Relaxed structures from a DFT study of these cases:
- an O vacancy with added F near the interface of amorphous Al2O3 on amorphous InGaZnO4
- an O vacancy near the interface of amorphous Al2O3 on amorphous InGaZnO4

They can include metastable forms and reference structures, such as a clean host or a free molecule. Learned potentials proposed many of the starting structures, and made any amorphous part.

A periodic cell (Al52FGa20In20O157Zn20, net moment 1 μB), relaxed in r2SCAN:
270
Lattice="11 0 0 0 11 0 0 0 25.6374" pbc="T T T"
O 7.595 9.488 0.238
O 0.294 9.905 0.2
Ga 8.306 3.721 0.325
In 2.544 3.93 0.491
O 5.637 7.128 0.507
Zn 3.574 0.531 0.708
Zn 7.022 0.278 0.756
Ga 5.666 5.269 1.101
O 8.922 5.326 1.066
In 3.538 7.493 1.123
O 1.371 7.709 1.111
In 9.441 9.088 1.072
O 5.851 3.234 1.168
In 10.926 6.122 1.177
O 3.812 5.372 1.296
O 3.093 2.204 1.638
O 9.101 2.646 1.608
O 3.346 9.777 1.571
O 0.408 0.941 1.721
Zn 0.003 2.866 1.661
Zn 1.464 9.658 1.836
O 0.93 4.465 2.161
O 5.791 0.296 2.326
O 8.771 10.63 2.417
O 9.644 7.522 2.526
Ga 5.778 2.124 2.582
O 6.378 5.565 2.847
Zn 8.428 5.811 2.962
Ga 10.354 0.297 3.083
O 4.308 7.681 3.088
Ga 2.83 2.031 3.442
Zn 8.859 2.874 3.523
O 0.379 9.715 3.474
In 4.261 9.871 3.489
O 1.067 6.714 3.675
O 7.162 2.084 3.798
O 4.58 2.687 3.896
Zn 4.99 4.705 4.007
Ga 1.33 4.871 3.971
Ga 10.736 7.96 3.974
O 2.872 0.345 4.106
In 7.372 10.931 4.144
O 9.363 4.562 4.234
O 1.589 3.002 4.332
Zn 2.883 7.109 4.304
In 6.036 7.328 4.328
O 6.026 9.391 4.438
O 10.095 1.468 4.468
O 3.197 5.178 4.57
O 7.938 6.885 4.998
Zn 1.585 10.183 5.034
O 2.959 8.839 5.12
Ga 5.686 2.432 5.525
O 6.179 4.228 5.526
O 8.774 10.062 5.457
Zn 0.122 2.966 5.672
O 10.661 8.124 5.77
O 6.547 0.89 5.928
O 0.845 4.926 5.893
In 8.306 4.976 5.971
O 5.029 6.824 6.13
In 2.779 4.093 6.428
In 9.766 0.556 6.475
O 4.111 2.355 6.599
In 8.665 8.243 6.595
O 0.829 10.763 6.731
Zn 0.285 6.543 6.764
O 9.693 2.655 6.999
In 3.861 8.307 6.952
Zn 2.704 0.947 7.122
O 1.475 2.552 7.185
O 4.117 10.414 7.322
Zn 5.657 5.409 7.377
O 9.403 6.306 7.398
O 1.738 7.695 7.621
In 6.328 10.829 7.67
O 7.412 4.443 7.793
O 7.019 8.819 7.788
Ga 0.804 9.309 7.904
O 8.415 0.422 8.12
O 4.007 4.532 8.066
In 8.067 2.557 8.493
O 6.056 1.879 8.634
Ga 4.396 2.721 8.563
O 10.103 9.051 8.628
In 0.231 3.066 8.815
Zn 8.513 5.527 9.029
O 3.298 1.192 9.137
O 4.18 8.337 9.064
Ga 3.851 10.236 9.233
O 5.939 6.126 9.271
O 1.933 9.781 9.363
O 10.911 1.138 9.568
O 9.408 3.81 9.636
Zn 2.253 7.623 9.591
In 6.304 8.163 9.658
O 5.667 10.404 9.833
O 1.718 3.897 9.995
In 9.329 10.903 9.963
Zn 1.609 0.53 10.137
Ga 9.989 7.899 10.143
O 8.32 7.069 10.241
Ga 4.693 5.284 10.312
O 4.56 3.413 10.391
O 0.501 6.935 10.394
Zn 6.09 1.284 10.552
O 8.043 1.488 10.581
O 3.205 6.407 10.763
Ga 2.894 2.992 11.178
O 9.775 9.369 11.313
In 1.259 5.343 11.583
O 2.177 1.401 11.722
In 9.175 2.838 11.677
O 3.388 9.357 11.828
O 5.442 5.922 12.007
Zn 7.525 6.259 11.955
Ga 4.232 7.505 11.971
O 5.9 8.482 11.97
O 5.221 1.223 12.25
O 10.944 3.709 12.16
O 8.133 4.519 12.408
Zn 5.025 10.324 12.357
O 2.851 4.22 12.525
O 10.131 1.125 12.797
Ga 0.955 1.293 13.075
Ga 9.803 8.91 13.1
O 8.311 7.719 13.227
Ga 2.291 9.119 13.315
Zn 4.366 4.888 13.409
O 0.56 8.257 13.427
O 3.265 7.349 13.508
Ga 5.935 2.035 13.694
O 0.651 5.571 13.683
O 7.789 2.187 13.816
Ga 6.701 8.428 13.76
Al 0.002 3.981 13.904
O 1.518 10.755 13.914
O 5.875 3.84 14.027
Al 7.762 4.053 14.065
O 6.272 10.184 14.063
O 0.995 2.601 14.349
O 9.491 9.91 14.592
Al 0.676 6.967 14.658
In 9.311 1.039 14.787
O 9.482 3.866 14.846
O 7.473 5.564 15.054
O 3.115 9.234 15.107
O 5.745 7.602 15.223
O 4.135 5.692 15.341
Al 3.663 7.509 15.316
O 5.324 1.438 15.381
O 10.228 7.221 15.615
Al 1.942 10.437 15.643
Al 6.2 10.921 15.661
O 3.072 3.393 15.847
Al 5.832 5.673 15.824
O 1.994 6.774 15.773
Al 8.67 6.468 16.039
Al 1.395 2.525 16.105
Al 2.495 5.051 16.107
Al 9.834 8.959 16.062
O 7.84 0.28 16.233
O 2.238 0.995 16.308
O 10.53 1.865 16.438
Al 4.599 2.747 16.409
O 0.707 4.259 16.392
O 8.197 8.215 16.371
O 0.47 9.661 16.377
Al 9.844 3.568 16.674
O 5.743 4.086 16.781
O 5.548 9.752 16.799
Al 6.513 8.202 16.925
O 8.075 2.795 17.221
O 8.927 5.133 17.21
O 3.981 7.677 17.291
O 6.631 6.376 17.379
Al 7.282 4.306 17.616
O 2.731 10.167 17.715
Al 7.915 1.143 17.769
Al 4.199 9.322 17.836
O 4.295 1.917 17.926
O 2.608 5.215 17.878
Al 2.634 1.043 18.148
O 1.534 2.526 18.11
Al 0.984 9.574 18.084
Al 2.75 6.886 18.32
O 10.286 3.476 18.528
Al 1.135 4.313 18.479
O 1.381 7.944 18.573
O 10.181 9.074 18.553
O 6.496 0.542 18.655
Al 10.892 1.782 18.708
O 6.742 8.492 18.717
O 9.326 0.802 18.77
O 0.857 0.172 18.872
O 0.112 5.741 18.857
Al 7.205 6.775 19.136
Al 9.463 5.028 19.202
O 7.452 4.719 19.334
O 8.937 6.815 19.343
Al 10.69 7.421 19.261
Al 5.115 1.513 19.464
O 4.563 9.355 19.633
Al 9.493 10.284 19.658
Al 6.395 9.976 19.769
O 3.34 0.89 19.899
O 3.47 6.755 19.937
O 1.87 4.242 20.295
O 5.957 6.389 20.36
O 0.432 1.882 20.5
O 5.956 2.809 20.464
O 7.997 10.158 20.508
Al 0.979 0.167 20.747
Al 4.851 7.772 20.7
Al 6.157 4.622 20.762
O 5.575 0.351 20.882
O 9.769 4.695 20.936
O 2.098 9.733 20.879
Al 3.774 10.486 20.943
Al 2.934 5.466 21.012
O 0.096 7.46 20.993
O 10.447 10.335 21.1
Al 1.306 3.019 21.442
O 6.194 8.766 21.486
O 4.377 4.621 21.688
Al 6.597 1.656 21.806
Al 0.05 5.768 21.8
Al 1.651 8.14 21.761
O 3.642 8.169 22.016
O 1.824 6.266 22.134
Al 7.593 9.611 22.133
O 8.254 2.344 22.236
O 7.183 4.856 22.294
Al 8.881 4.17 22.376
O 2.691 2.427 22.473
O 1.014 0.41 22.564
O 0.449 3.981 22.628
O 3.884 10.892 22.777
Al 4.132 3.341 22.898
Al 10.61 10.218 22.889
O 7.015 0.11 23.007
O 9.053 9.072 22.999
O 5.594 2.36 23.122
O 9.76 5.936 23.076
Al 2.48 0.835 23.314
O 0.76 8.807 23.273
F 5.078 6.489 23.553
Al 4.128 8.062 23.649
Al 6.683 5.726 23.726
Al 9.286 7.463 23.756
Al 5.383 10.875 23.753
Al 8.697 1.709 23.86
O 9.994 0.528 24.18
O 9.313 3.534 24.184
O 7.551 7.186 24.165
O 5.402 9.136 24.247
Al 0.099 3.931 24.323
O 4.061 3.514 24.658
O 2.838 8.005 24.764
O 2.176 0.545 24.979
Al 5.705 2.648 25.024
Al 1.031 8.364 25.014
O 6.657 4.593 25.063
O 5.207 0.825 25.24
O 7.507 1.964 25.179
O 0.976 5.16 25.199
O 10.245 7.653 25.23
Al 6.587 8.25 25.241
O 0.594 2.576 25.334
Al 0.457 0.741 25.495

A periodic cell (Al52FGa20In20O157Zn20, charge -1), relaxed in r2SCAN:
270
Lattice="11 0 0 0 11 0 0 0 25.6374" pbc="T T T"
O 7.61 9.493 0.215
O 0.302 9.907 0.181
Ga 8.302 3.728 0.324
In 2.544 3.932 0.492
O 5.637 7.128 0.493
Zn 3.588 0.53 0.714
Zn 7.137 0.296 0.832
Ga 5.666 5.268 1.098
O 8.928 5.331 1.052
In 3.539 7.498 1.124
O 1.371 7.713 1.103
In 9.45 9.082 1.064
O 5.849 3.234 1.158
In 10.931 6.123 1.181
O 3.813 5.378 1.283
O 3.092 2.206 1.635
O 9.094 2.647 1.601
O 3.341 9.775 1.565
O 0.399 0.939 1.711
Zn 10.998 2.867 1.666
Zn 1.459 9.662 1.837
O 0.938 4.464 2.147
O 5.789 0.3 2.313
O 8.741 10.664 2.366
O 9.637 7.526 2.518
Ga 5.759 2.126 2.576
O 6.378 5.562 2.835
Zn 8.422 5.819 2.956
Ga 10.332 0.303 3.07
O 4.302 7.681 3.087
Ga 2.818 2.036 3.441
Zn 8.847 2.883 3.523
O 0.352 9.72 3.46
In 4.247 9.872 3.492
O 1.056 6.717 3.658
O 7.149 2.094 3.787
O 4.567 2.694 3.893
Zn 4.985 4.715 4.004
Ga 1.318 4.873 3.967
Ga 10.723 7.959 3.976
O 2.853 0.347 4.097
In 7.353 10.943 4.148
O 9.372 4.572 4.217
O 1.562 3.002 4.314
Zn 2.873 7.112 4.305
In 6.034 7.332 4.333
O 6.012 9.398 4.442
O 10.077 1.475 4.451
O 3.186 5.181 4.564
O 7.941 6.888 4.99
Zn 1.563 10.186 5.03
O 2.944 8.844 5.118
O 8.773 10.063 5.429
Ga 5.675 2.445 5.522
O 6.174 4.238 5.52
Zn 0.116 2.976 5.67
O 10.665 8.135 5.772
O 6.531 0.9 5.925
O 0.839 4.938 5.888
In 8.314 4.976 5.966
O 5.018 6.828 6.131
In 2.774 4.12 6.442
In 9.758 0.562 6.459
O 4.1 2.374 6.598
In 8.656 8.25 6.587
O 0.826 10.775 6.735
Zn 0.28 6.55 6.772
O 9.682 2.671 6.988
In 3.852 8.315 6.954
Zn 2.691 0.957 7.113
O 1.469 2.569 7.183
O 4.109 10.425 7.33
Zn 5.66 5.418 7.372
O 9.399 6.316 7.399
O 1.734 7.698 7.631
In 6.313 10.841 7.673
O 7.405 4.45 7.79
O 7.011 8.838 7.789
Ga 0.797 9.314 7.904
O 8.405 0.434 8.107
O 4.009 4.546 8.087
In 8.059 2.565 8.484
O 6.045 1.881 8.63
Ga 4.385 2.725 8.561
O 10.098 9.058 8.639
In 0.223 3.082 8.808
Zn 8.504 5.538 9.022
O 3.277 1.21 9.137
O 4.174 8.347 9.072
Ga 3.835 10.247 9.24
O 5.945 6.135 9.272
O 1.922 9.793 9.37
O 10.876 1.179 9.625
O 9.4 3.824 9.634
Zn 2.252 7.632 9.599
In 6.305 8.174 9.657
O 5.634 10.422 9.877
O 1.72 3.895 10
In 9.307 10.894 9.95
Zn 1.583 0.547 10.127
Ga 9.991 7.901 10.15
Ga 4.69 5.282 10.292
O 8.323 7.068 10.255
O 4.566 3.408 10.399
O 0.508 6.943 10.415
Zn 6.076 1.317 10.557
O 8.03 1.494 10.583
O 3.206 6.401 10.765
Ga 2.896 2.984 11.177
O 9.784 9.372 11.325
In 9.19 2.841 11.648
In 1.268 5.341 11.583
O 2.177 1.394 11.726
O 3.386 9.343 11.832
Zn 7.527 6.244 11.947
O 5.443 5.913 12.004
Ga 4.233 7.497 11.972
O 5.899 8.475 11.985
O 10.948 3.713 12.161
O 5.213 1.227 12.264
Zn 5.044 10.321 12.301
O 8.135 4.505 12.417
O 2.849 4.206 12.534
O 10.13 1.14 12.817
Ga 0.957 1.292 13.076
Ga 9.803 8.897 13.101
O 8.314 7.704 13.243
Ga 2.295 9.115 13.316
Zn 4.373 4.878 13.394
O 0.566 8.252 13.443
O 3.269 7.34 13.515
Ga 5.931 2.028 13.707
O 0.665 5.56 13.7
Ga 6.702 8.425 13.759
O 7.779 2.179 13.854
Al 0.005 3.973 13.902
O 1.517 10.751 13.918
O 5.873 3.837 14.045
Al 7.767 4.038 14.072
O 6.286 10.181 14.067
O 0.998 2.597 14.358
O 9.495 9.902 14.595
Al 0.685 6.96 14.666
In 9.312 1.031 14.791
O 9.491 3.863 14.855
O 7.478 5.548 15.065
O 3.113 9.226 15.115
O 5.748 7.591 15.229
O 4.136 5.684 15.346
Al 3.668 7.502 15.316
O 5.326 1.428 15.397
O 10.236 7.212 15.623
Al 1.939 10.431 15.641
Al 6.21 10.913 15.662
Al 5.832 5.658 15.821
O 1.999 6.769 15.787
O 3.074 3.384 15.856
Al 8.677 6.459 16.038
Al 1.399 2.518 16.112
Al 2.502 5.043 16.109
Al 9.837 8.95 16.058
O 7.849 0.269 16.244
O 2.237 0.985 16.315
Al 4.602 2.738 16.417
O 0.713 4.252 16.409
O 8.203 8.203 16.377
O 0.47 9.656 16.383
O 10.535 1.86 16.451
Al 9.849 3.563 16.678
O 5.742 4.078 16.792
O 5.554 9.745 16.8
Al 6.515 8.19 16.923
O 8.078 2.792 17.227
O 8.933 5.13 17.216
O 3.988 7.673 17.295
O 6.633 6.364 17.384
Al 7.285 4.306 17.617
O 2.735 10.16 17.726
Al 7.919 1.14 17.773
Al 4.204 9.318 17.836
O 4.294 1.909 17.933
O 2.617 5.208 17.882
O 1.54 2.519 18.116
Al 0.987 9.568 18.089
Al 2.635 1.034 18.154
Al 2.753 6.881 18.315
O 10.289 3.471 18.532
Al 1.139 4.308 18.476
O 1.383 7.937 18.571
O 10.187 9.071 18.565
O 6.499 0.537 18.656
Al 10.895 1.777 18.707
O 6.747 8.485 18.716
O 9.329 0.8 18.776
O 0.859 0.168 18.874
O 0.115 5.737 18.857
Al 7.209 6.769 19.136
Al 9.467 5.022 19.203
O 7.458 4.714 19.336
O 8.941 6.809 19.347
Al 10.694 7.416 19.263
Al 5.117 1.506 19.467
O 4.568 9.35 19.632
Al 9.499 10.283 19.664
Al 6.4 9.969 19.77
O 3.339 0.882 19.905
O 3.473 6.753 19.934
O 1.873 4.239 20.293
O 5.959 6.382 20.357
O 0.438 1.879 20.501
O 5.959 2.803 20.461
O 8.001 10.157 20.509
Al 0.989 0.166 20.748
Al 4.856 7.768 20.697
Al 6.159 4.616 20.762
O 5.577 0.345 20.879
O 9.775 4.687 20.936
O 2.102 9.725 20.874
Al 3.779 10.478 20.948
Al 2.938 5.462 21.007
O 0.102 7.454 20.993
O 10.455 10.338 21.102
Al 1.312 3.015 21.443
O 6.203 8.76 21.476
O 4.381 4.617 21.68
Al 6.599 1.649 21.808
Al 0.057 5.761 21.802
Al 1.656 8.137 21.762
O 3.651 8.168 22.013
O 1.832 6.263 22.131
Al 7.595 9.609 22.135
O 8.255 2.34 22.231
O 7.186 4.856 22.288
Al 8.881 4.168 22.374
O 2.7 2.426 22.468
O 1.03 0.407 22.562
O 0.461 3.983 22.626
O 3.892 10.888 22.776
Al 4.138 3.343 22.898
Al 10.617 10.22 22.891
O 7.011 0.107 23
O 9.06 9.071 22.992
O 5.602 2.369 23.115
O 9.76 5.936 23.067
Al 2.493 0.837 23.317
O 0.767 8.807 23.265
F 5.082 6.482 23.539
Al 4.135 8.054 23.649
Al 6.688 5.725 23.725
Al 9.289 7.463 23.752
Al 5.388 10.871 23.768
Al 8.704 1.714 23.858
O 9.999 0.53 24.166
O 9.316 3.535 24.17
O 7.554 7.189 24.154
O 5.408 9.13 24.239
Al 0.101 3.933 24.322
O 4.063 3.518 24.653
O 2.841 8 24.755
O 2.182 0.554 24.98
Al 5.703 2.634 25.025
Al 1.036 8.363 25.01
O 6.664 4.592 25.056
O 5.194 0.835 25.229
O 7.513 1.959 25.176
O 0.978 5.165 25.19
O 10.255 7.65 25.217
Al 6.594 8.253 25.24
O 0.588 2.577 25.329
Al 0.464 0.743 25.493

A periodic cell (Al52FGa20In20O157Zn20, net moment 1 μB), relaxed in r2SCAN:
270
Lattice="11 0 0 0 11 0 0 0 25.6374" pbc="T T T"
O 7.622 9.481 0.167
O 0.304 9.947 0.254
In 2.578 3.986 0.487
Ga 8.088 3.606 0.646
O 5.725 7.255 0.627
Zn 3.561 0.546 0.708
Zn 7.008 0.209 0.757
Ga 5.764 5.407 0.988
O 6.075 3.226 1.137
In 3.588 7.545 1.092
O 1.406 7.723 1.131
In 9.425 9.092 1.102
O 9.043 5.175 1.151
O 3.906 5.413 1.214
In 10.973 6.13 1.191
O 3.171 2.252 1.619
O 3.356 9.802 1.575
Zn 10.944 2.925 1.659
O 0.442 0.995 1.76
O 9.068 2.517 1.75
Zn 1.48 9.661 1.876
O 0.999 4.459 2.142
O 5.803 0.307 2.321
O 8.774 10.615 2.449
O 9.652 7.51 2.527
Ga 5.791 2.128 2.575
O 6.424 5.553 2.8
Zn 8.467 5.81 2.997
Ga 10.36 0.324 3.082
O 4.305 7.685 3.09
Ga 2.835 2.042 3.415
O 0.372 9.723 3.486
In 4.271 9.873 3.495
Zn 8.865 2.843 3.662
O 1.057 6.704 3.671
O 7.136 2.088 3.844
O 4.589 2.707 3.868
Zn 5.016 4.718 3.956
Ga 1.349 4.865 3.97
Ga 10.737 7.962 3.983
O 2.878 0.355 4.083
In 7.386 10.927 4.18
O 1.596 2.997 4.326
O 9.389 4.552 4.282
Zn 2.877 7.114 4.29
In 6.046 7.323 4.312
O 6.036 9.389 4.433
O 10.107 1.44 4.517
O 3.216 5.18 4.544
O 7.948 6.889 4.997
Zn 1.593 10.201 5.03
O 2.957 8.844 5.116
Ga 5.71 2.436 5.506
O 6.182 4.244 5.512
O 8.777 10.059 5.5
Zn 0.134 2.96 5.684
O 10.664 8.11 5.778
O 0.87 4.919 5.892
O 6.555 0.889 5.953
In 8.294 4.991 5.99
O 5.041 6.826 6.124
In 2.802 4.077 6.403
In 9.784 0.538 6.529
O 4.129 2.348 6.579
In 8.675 8.241 6.624
O 0.843 10.751 6.735
Zn 0.288 6.525 6.764
In 3.864 8.298 6.948
O 9.707 2.644 7.027
Zn 2.721 0.939 7.113
O 1.492 2.544 7.179
O 4.124 10.401 7.324
Zn 5.649 5.407 7.38
O 9.405 6.297 7.411
O 1.746 7.676 7.615
In 6.329 10.825 7.691
O 7.406 4.434 7.804
O 7.015 8.812 7.801
Ga 0.808 9.287 7.896
O 4.002 4.52 8.058
O 8.411 0.416 8.157
In 8.065 2.555 8.515
O 6.051 1.876 8.647
Ga 4.392 2.714 8.56
O 10.1 9.031 8.601
In 0.228 3.057 8.801
Zn 8.512 5.514 9.043
O 3.298 1.18 9.122
O 4.178 8.322 9.063
Ga 3.847 10.219 9.235
O 5.926 6.112 9.277
O 1.931 9.761 9.357
O 10.908 1.119 9.531
Zn 2.243 7.596 9.587
O 9.418 3.812 9.653
In 6.295 8.149 9.663
O 5.657 10.399 9.851
O 1.692 3.881 10.01
In 9.317 10.93 10.013
Zn 1.607 0.522 10.102
Ga 9.98 7.89 10.118
O 8.308 7.065 10.24
Ga 4.679 5.273 10.32
O 4.537 3.404 10.394
O 0.482 6.913 10.377
Zn 6.075 1.294 10.565
O 8.029 1.519 10.596
O 3.189 6.39 10.767
Ga 2.876 2.981 11.192
O 9.757 9.355 11.294
In 1.21 5.312 11.588
O 2.163 1.376 11.699
In 9.181 2.857 11.703
O 3.38 9.348 11.818
O 5.424 5.912 12.015
Zn 7.512 6.263 11.958
Ga 4.214 7.494 11.968
O 5.888 8.469 11.972
O 10.949 3.671 12.248
O 5.193 1.218 12.254
Zn 5.017 10.315 12.341
O 8.1 4.52 12.405
O 2.827 4.203 12.542
O 10.095 1.065 12.751
Ga 0.918 1.256 13.029
Ga 9.787 8.914 13.083
O 8.297 7.722 13.23
Ga 2.285 9.118 13.309
Zn 4.348 4.876 13.409
O 0.544 8.269 13.409
O 3.251 7.354 13.508
O 0.615 5.592 13.645
Ga 5.909 2.023 13.701
O 7.761 2.17 13.793
Ga 6.682 8.422 13.762
O 1.502 10.738 13.907
O 5.855 3.83 14.043
Al 0.054 3.982 14.028
Al 7.739 4.039 14.059
O 6.253 10.176 14.067
O 0.969 2.499 14.339
Al 0.66 6.975 14.631
O 9.474 9.922 14.573
In 9.3 1.055 14.769
O 9.439 3.81 14.835
O 7.459 5.551 15.057
O 3.1 9.231 15.115
O 5.737 7.588 15.231
O 4.112 5.686 15.337
Al 3.638 7.503 15.317
O 5.31 1.43 15.394
O 10.209 7.226 15.583
Al 1.915 10.428 15.639
Al 6.189 10.913 15.666
O 3.062 3.387 15.836
Al 5.81 5.658 15.82
O 1.968 6.779 15.755
Al 8.657 6.472 16.023
Al 9.817 8.959 16.022
Al 1.399 2.514 16.078
O 0.663 4.259 16.11
Al 2.447 5.044 16.073
O 7.831 0.292 16.228
O 2.22 0.981 16.315
Al 4.582 2.741 16.417
O 8.19 8.216 16.372
O 0.441 9.654 16.391
O 10.526 1.866 16.482
Al 9.828 3.577 16.649
O 5.724 4.08 16.794
O 5.536 9.739 16.802
Al 6.503 8.188 16.925
O 8.072 2.815 17.222
O 8.938 5.152 17.202
O 3.953 7.66 17.285
O 6.631 6.355 17.386
Al 7.271 4.326 17.617
O 2.707 10.155 17.722
Al 7.894 1.16 17.764
O 2.529 5.212 17.845
Al 4.173 9.308 17.824
O 4.26 1.91 17.935
Al 2.603 1.04 18.145
O 1.534 2.578 18.067
Al 0.963 9.578 18.103
Al 2.726 6.876 18.324
O 10.316 3.52 18.493
O 6.475 0.549 18.645
Al 10.878 1.802 18.626
Al 1.172 4.309 18.63
O 1.371 7.949 18.613
O 10.19 9.098 18.625
O 6.734 8.475 18.712
O 0.854 0.219 18.837
O 9.31 0.84 18.769
O 0.136 5.754 18.918
Al 7.204 6.768 19.148
Al 9.472 5.05 19.171
O 7.479 4.701 19.342
O 8.939 6.813 19.348
Al 10.682 7.441 19.311
Al 5.083 1.51 19.464
O 4.537 9.338 19.614
Al 9.477 10.335 19.673
Al 6.371 9.959 19.753
O 3.275 0.881 19.919
O 3.488 6.731 19.924
O 1.955 4.241 20.318
O 5.98 6.375 20.383
O 0.452 1.962 20.468
O 5.934 2.79 20.478
O 7.972 10.187 20.494
Al 1.003 0.239 20.71
Al 4.854 7.759 20.704
Al 6.159 4.619 20.817
O 5.515 0.321 20.852
O 9.815 4.657 20.921
O 2.042 9.739 20.871
Al 3.737 10.447 20.947
Al 2.958 5.501 21.061
O 0.015 7.471 21.065
O 10.453 10.441 21.088
O 6.192 8.77 21.438
Al 1.366 3.035 21.469
O 4.407 4.654 21.708
Al 6.523 1.561 21.796
Al 1.611 8.171 21.777
Al 10.997 5.77 21.87
Al 8.86 3.733 22.039
O 3.628 8.216 21.994
O 8.267 2.047 22.092
O 1.803 6.317 22.131
Al 7.561 9.63 22.112
O 7.342 4.687 22.232
O 1.044 0.498 22.533
O 2.748 2.494 22.522
O 0.538 4.065 22.625
O 3.859 10.912 22.778
Al 4.2 3.415 22.95
Al 10.623 10.32 22.862
O 6.912 0.066 22.998
O 9.059 9.209 22.963
O 5.648 2.396 23.125
O 9.641 6.037 23.161
Al 2.498 0.896 23.323
O 0.697 8.853 23.291
Al 4.11 7.973 23.636
Al 7.779 5.519 23.742
F 4.939 6.496 23.716
Al 8.725 1.702 23.84
Al 9.393 7.679 23.751
Al 5.329 10.797 23.773
O 9.301 3.503 23.85
O 7.673 7.238 24.142
O 10.02 0.538 24.176
O 5.375 9.092 24.229
Al 0.039 3.934 24.286
O 4.143 3.493 24.718
O 2.814 8.103 24.76
O 2.158 0.628 24.987
Al 5.741 2.567 24.996
Al 1.046 8.434 25.05
O 6.936 4.701 25.099
O 5.212 0.795 25.237
O 7.557 1.938 25.161
O 0.956 5.145 25.18
Al 6.608 8.217 25.153
O 0.44 2.591 25.34
O 10.285 7.704 25.267
Al 0.443 0.773 25.531
